Relaxed structures: amorphous SiO2/HfO2 with an oxide layer of 75% U and 25% Sr

Each slab has the added oxide between SiO2 below and HfO2 above. Learned potentials melted, quenched and relaxed it. DFT then relaxed only its middle, for up to 12 steps.

A slab (Hf24O116Si24Sr2U6), relaxed in r2SCAN:
172
Lattice="10.5 0 0 0 10.5 0 0 0 30" pbc="T T F"
O 3.78 10.468 5.046
O 1.109 0.936 5.124
O 9.047 0.356 5.335
O 6.567 9.819 5.304
O 8.426 7.992 5.463
Si 2.573 0.771 5.805
Si 8.095 9.594 5.837
Si 10.237 1.318 5.959
O 10.096 2.97 5.97
O 6.473 6.124 5.961
Si 5.128 10.182 5.97
O 3.135 2.263 6.144
O 8.878 5.301 6.208
Si 7.968 6.648 6.319
O 5.051 3.951 6.489
O 5.435 1.147 6.652
Si 4.541 2.48 6.94
Si 9.962 4.317 6.932
O 4.681 8.892 6.855
Si 5.628 5.337 7.112
O 0.673 5.413 7.211
O 2.347 10.496 7.241
O 8.275 9.634 7.449
O 10.433 0.871 7.514
O 2.32 7.533 7.63
O 4.578 6.407 7.72
O 7.896 7.128 7.888
Si 3.906 7.888 7.869
Si 0.96 6.769 8.105
O 10.276 7.886 8.093
Si 1.273 0.52 8.345
O 6.603 4.826 8.311
O 9.624 3.639 8.379
Si 8.754 8.41 8.401
O 4.354 2.448 8.546
O 1.786 1.927 8.986
O 3.81 8.382 9.41
Si 3.071 2.772 9.507
O 2.722 4.353 9.513
O 1.435 9.883 9.503
O 1.165 6.394 9.689
Si 6.837 4.901 9.908
O 8.498 8.844 9.905
Si 9.52 3.681 9.966
Si 2.829 9.382 10.227
O 8.404 4.808 10.297
O 3.85 0.118 10.439
O 9.132 2.174 10.388
Si 1.651 5.084 10.503
O 6.253 6.295 10.482
O 6.143 3.633 10.655
O 0.383 4.1 10.719
O 3.31 2.486 11.099
Si 8.172 9.074 11.468
Si 3.986 1.135 11.675
O 2.388 8.877 11.705
O 6.637 8.572 11.768
O 8.454 0.11 11.877
Si 8.981 1.645 11.922
Si 6.06 7.06 11.889
O 5.515 1.449 12.032
O 2.226 5.336 12.009
Si 6.276 2.872 12.081
O 4.461 7.063 12.256
O 9.122 8.141 12.36
O 7.779 2.558 12.539
O 10.364 1.949 12.684
O 3.273 0.514 12.986
O 6.766 6.215 13.092
O 5.56 3.794 13.205
Si 2.387 9.658 13.167
O 0.922 7.355 13.468
O 9.764 4.551 13.575
U 3.015 6.547 13.609
O 0.911 9.994 13.686
U 0.543 3.458 14.098
Si 6.12 5.08 14.076
U 10.023 8.421 14.234
O 3.163 8.587 14.15
O 2.048 2.608 14.666
O 4.681 5.644 14.652
O 1.988 5.574 14.91
O 9.203 2.182 15.002
O 8.551 9.285 14.986
O 7.097 4.538 15.189
O 9.756 6.532 15.588
Sr 4.292 3.026 16.085
O 0.641 8.699 16.134
O 6.599 2.03 16.299
O 0.033 3.961 16.35
U 8.323 3.091 16.388
Sr 6.88 10.211 16.745
U 0.487 6.492 17.024
O 9 0.66 17.473
O 4.022 0.905 17.557
O 1.316 1.335 17.589
O 2.742 4.245 17.557
O 8.043 4.464 17.632
Hf 0.289 10.121 17.563
O 2.044 7.047 17.974
O 9.602 7.623 18.007
Hf 0.977 3.254 18.132
O 0.093 5.263 18.87
O 1.833 9.597 18.887
O 9.799 2.679 19.078
O 7.262 9.674 19.145
O 4.741 2.697 19.238
U 3.226 0.887 19.263
O 4.744 6.199 19.258
O 7.399 2.6 19.372
Hf 3.613 4.396 19.444
O 4.428 9.425 19.374
O 9.869 9.732 19.353
O 7.718 6.212 19.528
Hf 8.615 0.969 19.679
O 2.192 2.902 19.687
Hf 8.577 4.309 19.705
Hf 3.284 7.713 19.713
Hf 8.45 8.069 19.669
O 2.405 5.719 20.327
O 2.157 0.633 20.867
Hf 5.978 2.599 20.88
Hf 0.601 6.143 20.917
Hf 6.049 6.142 20.892
Hf 0.717 9.739 20.898
Hf 5.873 9.673 20.855
O 1.771 7.988 20.984
O 7.106 0.815 21.084
O 7.098 4.364 21.116
O 7.023 7.991 21.132
O 4.621 0.891 21.194
O 9.795 7.815 21.172
O 9.788 0.717 21.304
O 4.618 4.367 21.287
O 9.81 4.637 21.287
O 4.528 7.793 21.337
O 0.489 2.625 22.975
O 5.742 2.626 22.981
O 0.492 6.121 22.973
O 5.741 6.127 22.981
O 0.491 9.622 22.975
O 5.744 9.622 22.979
O 3.216 2.628 23.177
O 8.462 2.626 23.169
O 3.215 6.129 23.175
O 8.464 6.129 23.168
O 3.214 9.63 23.177
O 8.466 9.626 23.169
Hf 4.33 0.878 23.468
Hf 9.579 0.878 23.457
Hf 4.33 4.38 23.466
Hf 9.579 4.377 23.455
Hf 4.328 7.88 23.467
Hf 9.58 7.877 23.456
Hf 1.743 2.627 24.561
Hf 6.996 2.625 24.563
Hf 1.742 6.125 24.561
Hf 6.998 6.127 24.562
Hf 1.741 9.626 24.562
Hf 6.998 9.624 24.563
O 0.45 0.877 24.93
O 5.704 0.876 24.937
O 0.449 4.378 24.929
O 5.703 4.38 24.938
O 0.449 7.877 24.93
O 5.702 7.882 24.937
O 2.89 0.878 24.992
O 8.145 0.876 24.984
O 2.891 4.377 24.989
O 8.143 4.377 24.981
O 2.888 7.877 24.99
O 8.146 7.875 24.986

A slab (Hf24O116Si24Sr2U6), relaxed in r2SCAN:
172
Lattice="10.5 0 0 0 10.5 0 0 0 30" pbc="T T F"
O 0.8 4.905 5.123
O 2.121 7.28 5.107
O 3.674 9.359 5.412
O 4.831 1.484 5.517
O 0.813 2.128 5.468
O 10.127 7.461 5.478
O 3.021 3.514 5.584
Si 0.868 6.426 5.691
O 6.137 9.443 5.747
Si 1.425 3.586 5.872
O 0.05 10.174 5.881
Si 4.831 10.38 5.991
Si 3.241 7.932 6.079
Si 4.372 2.923 6.272
O 5.405 4.219 6.257
O 4.287 6.705 6.263
Si 9.913 8.779 6.432
O 6.742 6.724 6.5
Si 0.687 0.964 6.618
Si 6.857 8.357 6.744
O 8.355 8.876 6.662
Si 5.452 5.758 6.87
O 1.055 6.288 7.309
O 2.126 0.716 7.361
O 1.073 3.748 7.447
O 2.691 8.242 7.596
O 4.603 10.493 7.583
O 10.264 1.556 7.842
O 4.023 2.496 7.815
O 0.096 8.623 7.894
Si 3.498 0.993 8.213
Si 1.317 7.613 8.199
O 6.269 8.581 8.229
O 5.309 5.519 8.477
Si 0.381 2.865 8.601
O 9.509 3.619 9.113
O 3.41 0.588 9.748
O 1.372 2.596 9.829
O 1.474 7.405 9.791
Si 6.339 8.511 9.806
O 7.599 1.825 9.883
O 7.127 4.427 10.044
Si 5.987 5.59 9.977
Si 8.277 3.31 10.097
O 6.765 7.014 10.207
O 7.431 9.618 10.289
O 2.326 4.992 10.365
O 4.893 8.937 10.406
Si 7.177 0.599 10.857
Si 2.227 3.452 10.935
Si 4.277 10.363 10.894
Si 1.995 6.462 10.985
O 4.927 5.538 11.179
O 5.62 0.713 11.333
O 3.559 2.775 11.399
O 8.956 3.233 11.593
O 3.22 7.092 11.884
O 0.842 6.164 12.112
O 8.122 0.713 12.2
O 3.293 10.139 12.151
O 1.289 3.552 12.344
Si 8.556 2.2 12.743
Si 4.276 5.958 12.679
Si 1.324 4.992 13.136
O 7.06 2.669 13.262
O 5.481 4.96 13.393
O 2.965 5.131 13.44
Sr 3.331 2.196 13.61
O 4.744 7.239 13.843
O 9.571 1.969 13.937
U 3.091 9.146 14.046
Si 6.36 3.871 14.076
O 1.718 8.04 14.218
O 0.339 4.951 14.415
O 4.508 10.328 14.428
O 1.741 0.286 14.475
Sr 6.987 0.231 14.764
O 5.347 3.025 15.089
O 7.471 4.449 15.089
O 6.829 8.429 15.153
Si 5.558 7.513 15.276
O 9.431 10.035 15.307
Hf 0.318 1.28 15.374
O 1.774 2.685 15.689
U 9.448 4.856 16.029
O 9.135 6.694 16.089
O 4.302 8.161 16.224
O 9.688 3.043 16.32
O 5.756 6.238 16.333
O 7.129 2.066 16.953
U 9.477 8.985 16.967
U 5.929 3.6 17.059
O 4.003 4.74 17.084
O 0.611 8.258 17.087
O 0.293 0.452 17.269
O 4.125 2.202 17.337
Hf 2.356 3.603 17.288
O 0.795 5.041 17.277
O 7.743 10.121 17.424
O 7.627 4.696 17.601
U 4.415 6.794 17.952
O 2.574 7.055 18.143
O 6.255 7.571 18.703
O 2.083 2.204 18.814
O 9.26 7.312 18.877
Hf 4.03 1.094 19.006
O 9.329 1.986 19.003
O 5.904 2.385 19.021
U 7.585 0.898 19.076
O 5.699 5.045 19.121
O 2.476 10.181 19.145
O 5.707 10.307 19.137
O 2.333 4.72 19.196
Hf 0.685 5.905 19.174
O 9.471 9.918 19.173
Hf 0.632 0.745 19.295
O 9.441 4.83 19.284
Hf 7.637 5.994 19.333
O 4.115 7.65 20.109
O 0.836 7.535 20.422
O 4.011 2.222 20.627
Hf 9.385 3.353 20.646
Hf 9.406 8.523 20.611
Hf 5.879 8.72 20.551
Hf 2.489 8.803 20.641
O 7.602 2.168 20.742
Hf 2.312 3.436 20.685
Hf 5.69 3.635 20.659
O 0.579 2.211 20.82
O 7.601 7.454 20.858
O 7.607 9.994 20.934
O 7.542 4.723 21.023
O 0.623 4.782 21.095
O 0.645 9.989 21.069
O 4.065 4.676 21.2
O 4.167 9.933 21.181
O 2.362 3.58 22.742
O 5.86 3.582 22.744
O 9.361 3.577 22.746
O 2.362 8.829 22.758
O 5.86 8.83 22.758
O 9.361 8.826 22.756
O 2.362 0.855 22.945
O 5.865 0.855 22.947
O 2.361 6.107 22.943
O 5.867 6.107 22.948
O 9.364 6.105 22.943
O 9.362 0.849 22.95
Hf 0.612 4.992 23.228
Hf 4.113 4.995 23.228
Hf 7.614 4.992 23.231
Hf 0.613 10.24 23.241
Hf 4.112 10.242 23.241
Hf 7.611 10.24 23.243
Hf 2.363 2.331 24.327
Hf 5.863 2.33 24.328
Hf 9.363 2.326 24.33
Hf 2.363 7.573 24.337
Hf 5.864 7.575 24.339
Hf 9.364 7.573 24.337
O 0.615 3.621 24.698
O 4.109 3.623 24.699
O 7.609 3.619 24.701
O 0.613 8.868 24.713
O 4.111 8.868 24.713
O 7.608 8.867 24.715
O 0.613 1.182 24.76
O 4.113 1.183 24.758
O 7.613 1.181 24.763
O 0.612 6.426 24.759
O 4.112 6.428 24.757
O 7.618 6.426 24.761

A slab (Hf24O116Si24Sr2U6), relaxed in r2SCAN:
172
Lattice="10.5 0 0 0 10.5 0 0 0 30" pbc="T T F"
O 8.537 1.519 5.139
O 7.318 6.586 5.241
O 7.627 9.33 5.175
O 8.149 4.062 5.414
O 9.685 7.836 5.371
O 0.241 3.421 5.482
O 1.026 5.926 5.645
Si 9.214 2.897 5.798
O 5.529 4.662 5.786
Si 8.112 7.9 5.805
Si 7.677 0.293 5.87
O 2.837 4.144 6.033
Si 7.079 5.138 5.975
Si 0.442 7.311 6.224
O 6.146 0.677 6.303
Si 1.261 4.443 6.283
O 1.574 8.473 6.49
Si 4.309 4.074 6.712
O 4.557 2.524 7.024
O 8.451 0.153 7.287
O 9.367 2.627 7.396
O 7.882 7.853 7.426
Si 5.653 1.527 7.622
O 7.405 5.312 7.567
O 10.353 6.924 7.675
O 3.285 7.091 7.787
O 0.984 4.418 7.902
Si 2.449 8.462 7.873
O 4.376 4.827 8.146
Si 8.473 1.536 8.156
O 7.002 2.208 8.226
O 3.362 9.729 8.221
Si 7.291 6.694 8.415
O 5.745 7.101 8.564
Si 0.18 5.586 8.701
Si 4.351 6.326 8.722
O 5.068 0.811 8.942
O 1.381 8.692 9.067
Si 3.656 0.223 9.491
O 8.961 1.054 9.607
O 2.575 1.467 9.642
O 9.596 4.709 9.562
O 1.062 6.283 9.878
O 7.874 6.79 9.9
O 2.798 4.055 10.298
O 4.135 6.268 10.337
Si 0.867 7.84 10.286
O 9.868 8.25 10.617
Si 2.182 2.622 10.684
O 0.594 2.797 10.736
Si 9.839 3.821 10.934
O 3.706 10.055 10.934
Si 8.422 7.744 11.096
Si 3.563 5.08 11.274
O 8.59 2.948 11.446
O 7.604 9.088 11.425
U 8.413 0.808 11.622
O 1.735 8.135 11.61
O 6.612 1.024 11.667
O 4.646 4.138 12.079
O 10.225 4.824 12.133
O 10.132 0.42 12.159
O 2.792 2.291 12.231
Sr 5.402 9.345 12.329
O 2.608 5.755 12.382
O 8.477 6.816 12.417
Si 1.9 7.11 12.885
Sr 1.96 10.391 12.993
Si 3.977 3.066 13.128
Si 9.613 5.907 13.155
O 0.388 6.896 13.407
O 2.888 8.013 13.769
O 4.874 1.958 13.891
O 3.404 3.975 14.321
O 8.908 5.215 14.418
O 5.879 8.344 14.541
O 3.904 10.259 14.688
O 8.821 9.539 15.225
Si 4.828 0.991 15.251
O 1.097 9.56 15.254
O 1.03 2.039 15.396
Hf 4.046 8.302 15.431
O 6.346 0.47 15.506
O 5.73 4.413 15.634
Si 4.143 4.694 15.588
O 1.184 6.215 15.618
O 3.935 6.301 15.639
Hf 7.589 5.146 15.888
U 7.174 9.033 16.111
O 7.591 7.01 16.349
O 4.161 1.56 16.625
O 3.103 4.274 16.767
U 0.064 9.821 16.772
U 1.549 2.54 17.082
O 5.462 8.707 17.05
U 1.895 6.217 17.238
O 3.033 8.2 17.241
O 9.757 1.148 17.432
O 0.58 4.398 17.433
O 8.43 4.378 17.406
O 0.355 7.939 17.482
O 1.894 0.548 17.611
O 8.7 9.104 17.739
Hf 4.038 1.267 18.708
O 2.579 2.83 18.764
O 7.342 0.446 18.927
O 2.922 6.209 18.9
Hf 4.21 8.046 18.943
O 5.315 2.646 19.032
Hf 9.589 4.549 19.004
O 5.622 6.708 18.963
O 0.136 2.705 19.234
O 0.391 6.232 19.164
O 4.833 9.969 19.229
O 0.018 9.853 19.303
Hf 9.544 7.903 19.367
U 9.101 1.164 19.524
O 8.428 6.117 19.683
O 8.209 3.177 19.83
O 2.683 0.966 20.399
O 2.651 8.254 20.356
O 7.857 8.475 20.364
Hf 6.401 2.899 20.629
Hf 6.665 6.578 20.584
Hf 6.46 9.975 20.63
Hf 1.615 2.878 20.707
Hf 1.694 6.183 20.74
Hf 1.491 9.876 20.738
O 2.706 4.518 20.956
O 0.177 4.578 21.091
O 5.819 4.728 21.105
O 0.157 8.051 21.128
O 5.393 8.183 21.116
O 8.072 0.904 21.174
O 0.214 1.124 21.188
O 5.416 1.167 21.202
O 1.354 2.872 22.808
O 6.601 2.877 22.788
O 1.352 6.377 22.811
O 6.599 6.381 22.79
O 1.354 9.879 22.809
O 6.599 9.888 22.786
O 4.072 2.879 22.991
O 9.326 2.874 22.995
O 4.07 6.381 22.988
O 9.327 6.378 22.998
O 4.07 9.88 22.989
O 9.326 9.877 22.994
Hf 5.189 1.13 23.27
Hf 10.444 1.126 23.29
Hf 5.188 4.631 23.271
Hf 10.441 4.626 23.293
Hf 5.187 8.132 23.269
Hf 10.443 8.129 23.293
Hf 2.608 2.877 24.39
Hf 7.849 2.875 24.376
Hf 2.609 6.378 24.39
Hf 7.85 6.379 24.377
Hf 2.609 9.878 24.391
Hf 7.85 9.879 24.375
O 6.557 1.135 24.747
O 6.556 4.632 24.744
O 6.557 8.137 24.74
O 1.313 1.13 24.767
O 3.758 1.127 24.808
O 8.999 1.125 24.809
O 1.312 4.628 24.767
O 3.756 4.63 24.805
O 8.996 4.625 24.808
O 1.313 8.13 24.767
O 3.757 8.128 24.807
O 8.997 8.129 24.81

A slab (Hf24O116Si24Sr2U6), relaxed in r2SCAN:
172
Lattice="10.5 0 0 0 10.5 0 0 0 30" pbc="T T F"
O 0.289 7.352 5.145
O 8.168 8.371 5.144
O 7.539 0.433 5.304
O 5.524 9.154 5.275
O 8.546 5.795 5.353
O 2.95 8.216 5.35
O 7.878 3.098 5.679
Si 9.219 7.242 5.678
Si 7.068 9.426 5.745
O 3.415 0.221 6.006
Si 4.06 9.236 6.005
O 9.895 1.526 6.072
O 10.325 4.081 6.05
Si 1.636 7.568 6.072
Si 8.265 1.59 6.181
O 1.94 2.366 6.199
Si 8.732 4.411 6.172
Si 0.412 2.685 6.615
O 2.099 6.208 6.844
Si 2.875 1.327 7.05
O 9.375 7.399 7.295
O 1.203 8.597 7.261
O 7.112 9.356 7.377
O 4.313 8.902 7.556
O 4.19 2.051 7.695
O 8.316 4.594 7.716
O 7.849 1.303 7.759
O 9.588 9.929 8.009
Si 10.303 8.498 8.059
O 1.874 0.763 8.239
O 0.317 2.795 8.244
O 5.764 4.244 8.245
O 3.12 4.274 8.27
Si 2.657 5.803 8.319
Si 8.041 10.284 8.345
Si 4.426 3.384 8.598
O 3.954 6.67 8.775
Si 7.24 4.427 8.97
Si 4.47 8.17 8.971
Si 1.002 1.733 9.228
O 1.425 5.876 9.327
O 5.966 8.162 9.525
O 0.101 8.172 9.592
O 7.41 5.735 9.933
O 7.558 10.163 9.857
O 10.389 0.966 10.097
O 4.482 2.982 10.173
O 7.322 3.274 10.159
O 3.535 8.704 10.197
O 1.908 2.528 10.291
Si 0.654 6.85 10.327
Si 6.819 8.956 10.656
O 9.853 6.07 10.839
Si 8.306 6.4 11.113
Si 3.241 2.636 11.184
O 7.985 7.964 11.172
O 1.696 7.293 11.476
Si 3.214 7.874 11.552
Si 10.404 0.62 11.664
Si 6.778 2.915 11.666
O 6.123 1.473 11.807
O 5.834 9.369 11.851
O 1.018 10.032 11.922
O 3.471 1.253 11.976
O 4.176 6.634 12.016
O 8.871 0.288 12.2
O 3.14 3.869 12.231
O 5.976 4.099 12.534
O 0.025 1.883 12.743
O 8.094 2.885 12.732
O 8.131 5.89 12.678
O 3.206 8.958 12.786
O 0.862 5.307 12.912
U 4.955 0.292 13.214
Si 8.979 1.582 13.238
Si 1.754 9.575 13.314
U 4.123 5.135 13.52
O 0.782 8.385 13.866
U 7.656 4.743 14.275
O 2.107 0.14 14.43
O 5.698 1.577 14.401
U 0.538 6.291 14.351
O 5.815 5.954 14.456
O 8.683 1.178 14.738
O 2.755 6.131 14.666
O 5.51 9.66 14.687
O 9.51 4.666 14.758
O 4.089 3.819 15.026
O 7.844 8.995 15.537
O 7.035 3.618 15.639
Sr 0.156 10.124 15.851
O 0.315 6.986 16.04
U 7.09 0.14 16.117
O 7.9 6.336 16.093
O 4.578 7.641 16.512
U 6.329 7.222 16.615
Hf 5.175 3.356 16.694
O 5.938 1.491 17.054
O 5.646 5.232 17.174
O 8.757 0.245 17.339
O 1.713 9.732 17.512
Sr 2.269 7.356 17.633
O 6.215 9.428 17.566
O 4.466 3.423 18.54
O 6.971 6.875 18.818
O 0.057 4.008 18.928
O 0.412 1.441 19.033
O 0.109 6.785 18.961
O 3.972 6.388 19.087
O 3.862 0.809 19.194
O 7.337 1.54 19.226
O 7.434 4.322 19.18
Hf 1.899 0.035 19.261
Hf 5.529 5.128 19.337
Hf 5.796 0.134 19.41
Hf 9.133 0.412 19.369
Hf 9.245 5.264 19.439
O 2.368 8.667 19.919
O 7.717 9.551 19.91
O 0.029 9.591 20.042
O 5.303 8.918 20.394
Hf 3.821 2.495 20.573
Hf 0.505 2.866 20.562
O 2.3 3.705 20.555
Hf 0.484 7.739 20.616
Hf 7.147 7.829 20.63
Hf 7.41 2.876 20.736
Hf 3.798 7.522 20.689
O 5.5 3.764 20.841
O 9.19 4.034 21.044
O 9.014 6.827 21.014
O 2.089 1.229 21.12
O 5.638 1.221 21.128
O 9.105 1.461 21.112
O 5.638 6.435 21.114
O 2.054 6.569 21.222
O 0.34 2.49 22.787
O 3.84 2.495 22.789
O 7.337 2.492 22.788
O 0.342 7.74 22.785
O 3.833 7.743 22.783
O 7.339 7.74 22.785
O 0.339 5.212 22.974
O 3.838 5.216 22.979
O 7.34 5.215 22.979
O 0.339 10.464 22.976
O 3.84 10.469 22.98
O 7.339 10.465 22.977
Hf 2.09 1.085 23.27
Hf 5.59 1.085 23.271
Hf 9.09 1.082 23.27
Hf 2.088 6.334 23.267
Hf 5.589 6.332 23.267
Hf 9.091 6.332 23.268
Hf 0.339 3.748 24.369
Hf 3.838 3.749 24.372
Hf 7.339 3.747 24.37
Hf 0.339 8.996 24.368
Hf 3.837 8.997 24.368
Hf 7.338 8.997 24.367
O 2.089 2.457 24.743
O 5.59 2.458 24.744
O 9.088 2.456 24.739
O 2.088 7.706 24.741
O 5.585 7.707 24.735
O 9.091 7.706 24.737
O 2.087 4.899 24.797
O 5.588 4.899 24.797
O 9.09 4.898 24.797
O 2.088 10.148 24.797
O 5.589 10.147 24.797
O 9.088 10.147 24.796

A slab (Hf24O116Si24Sr2U6), relaxed in r2SCAN:
172
Lattice="10.5 0 0 0 10.5 0 0 0 30" pbc="T T F"
O 8.62 4.161 5.128
O 5.714 4.137 5.32
O 0.747 5.16 5.286
O 2.702 7.331 5.413
O 5.277 7.773 5.599
O 3.892 2.138 5.747
O 7.341 6.293 5.737
Si 7.195 4.681 5.798
Si 10.064 4.243 5.947
O 3.81 9.864 5.925
O 3.202 4.806 6.036
Si 2.022 5.938 6.002
Si 4.367 3.67 6.17
Si 3.845 8.242 6.167
O 0.061 2.708 6.296
O 7.486 8.92 6.385
Si 6.628 7.547 6.453
O 9.301 0.423 6.566
Si 3.911 0.792 6.706
Si 8.727 9.537 7.217
O 7.202 4.192 7.336
O 9.757 8.275 7.299
Si 9.943 1.676 7.421
O 9.688 4.899 7.399
O 1.394 6.51 7.385
O 2.667 0.768 7.716
O 5.21 1.019 7.701
O 4.679 3.568 7.76
O 3.847 7.892 7.771
O 6.277 7.185 8.02
Si 0.535 7.675 8.105
Si 8.517 4.153 8.256
O 1.433 8.998 8.349
O 8.979 2.593 8.372
O 0.371 0.977 8.552
Si 5.148 2.332 8.688
O 8.257 10.079 8.667
Si 1.675 0.043 8.753
Si 4.896 7.31 8.878
O 6.642 2.011 9.364
O 10.373 7.03 9.437
O 8.461 5.011 9.598
O 4.629 5.901 9.617
Si 7.603 0.68 9.747
O 4.038 2.164 9.844
O 4.888 8.485 10.013
O 2.204 0.248 10.246
Si 9.617 5.907 10.326
O 6.707 10.223 10.682
O 8.773 1.177 10.763
Si 3.294 1.231 10.939
O 0.277 4.924 10.892
O 2.902 4.569 11.053
Si 4.359 5.267 11.097
Si 5.387 9.501 11.171
O 8.791 6.598 11.548
O 4.335 0.174 11.623
O 5.434 4.121 11.553
O 7.914 3.305 12.033
Si 8.931 2.03 12.123
O 2.677 2.116 12.124
O 10.478 2.579 12.221
O 4.404 6.463 12.162
U 1.406 4.009 12.393
O 5.641 8.704 12.554
Si 6.492 3.678 12.71
O 0.165 7.845 12.798
Si 9.512 6.729 12.99
Si 4.567 7.674 13.216
O 10.081 5.221 13.411
O 2.295 5.413 13.411
O 8.647 1.27 13.519
O 6.742 5.031 13.607
O 3.216 8.426 13.603
O 6.079 2.442 13.717
O 1.214 10.303 13.982
Sr 3.501 0.905 14.295
O 8.664 7.016 14.353
U 1.166 8.552 14.521
O 2.601 3.268 14.577
O 5.276 7.061 14.553
Si 6.033 5.693 14.903
Hf 7.499 1.766 15.063
O 1.127 6.789 15.184
Hf 9.274 5.202 15.366
O 5.037 4.607 15.595
U 2.699 4.912 15.58
O 8.156 3.533 15.693
O 0.452 4.095 15.731
O 7.42 0.004 16.06
O 7.106 5.863 16.131
O 2.346 9.093 16.143
O 9.744 8.869 16.207
O 2.162 1.212 16.538
O 4.559 0.098 16.625
O 6.191 2.204 16.738
U 8.064 8.35 16.721
O 3.235 6.301 16.791
O 9.582 6.285 16.965
Hf 0.826 2.662 17.123
O 6.317 8.511 17.218
O 9.752 1.481 17.298
O 2.581 3.936 17.32
Hf 6.456 4.124 17.278
U 2.878 10.213 17.727
Hf 6.285 0.451 17.826
O 0.236 4.025 18.532
O 4.858 4.453 18.463
O 3.298 8.423 18.519
O 7.978 4.453 18.579
O 8.162 9.927 18.616
O 8.089 7.298 18.702
O 0.901 9.521 18.675
Hf 9.664 5.808 18.923
O 1.282 6.485 18.914
Hf 9.988 0.471 18.998
U 3.342 5.871 19.037
O 4.642 0.082 19.129
O 1.402 1.685 19.057
O 6.79 1.89 19.245
O 5.006 6.86 19.461
Sr 4.528 2.526 20.152
O 9.593 1.932 20.302
Hf 0.773 3.19 20.282
Hf 7.888 3.251 20.263
Hf 1.153 8.192 20.268
Hf 8.186 8.543 20.276
Hf 4.423 8.686 20.299
O 9.846 7.209 20.431
O 2.613 4.237 20.475
O 9.671 4.495 20.747
O 2.889 7.094 20.704
O 9.795 9.704 20.745
O 6.33 9.287 20.753
O 2.679 9.656 20.818
O 6.295 4.182 20.864
O 0.999 3.161 22.417
O 4.498 3.166 22.415
O 8.006 3.161 22.417
O 1.002 8.41 22.425
O 4.501 8.415 22.423
O 8.01 8.41 22.426
O 0.998 0.438 22.62
O 4.5 0.44 22.615
O 8.002 0.437 22.619
O 1.001 5.689 22.618
O 4.502 5.693 22.61
O 8.003 5.689 22.615
Hf 2.751 4.578 22.899
Hf 6.251 4.579 22.898
Hf 9.752 4.576 22.903
Hf 2.748 9.827 22.907
Hf 6.25 9.828 22.907
Hf 9.752 9.825 22.911
Hf 0.999 1.916 24.005
Hf 4.499 1.916 23.999
Hf 8 1.913 24.003
Hf 1.002 7.161 24.009
Hf 4.503 7.163 24.005
Hf 8.005 7.16 24.008
O 2.75 0.77 24.43
O 6.248 0.77 24.427
O 9.748 0.768 24.433
O 2.748 3.211 24.374
O 6.248 3.21 24.369
O 9.749 3.209 24.379
O 2.755 6.016 24.427
O 6.252 6.016 24.426
O 9.751 6.014 24.431
O 2.75 8.459 24.381
O 6.253 8.458 24.379
O 9.755 8.457 24.388
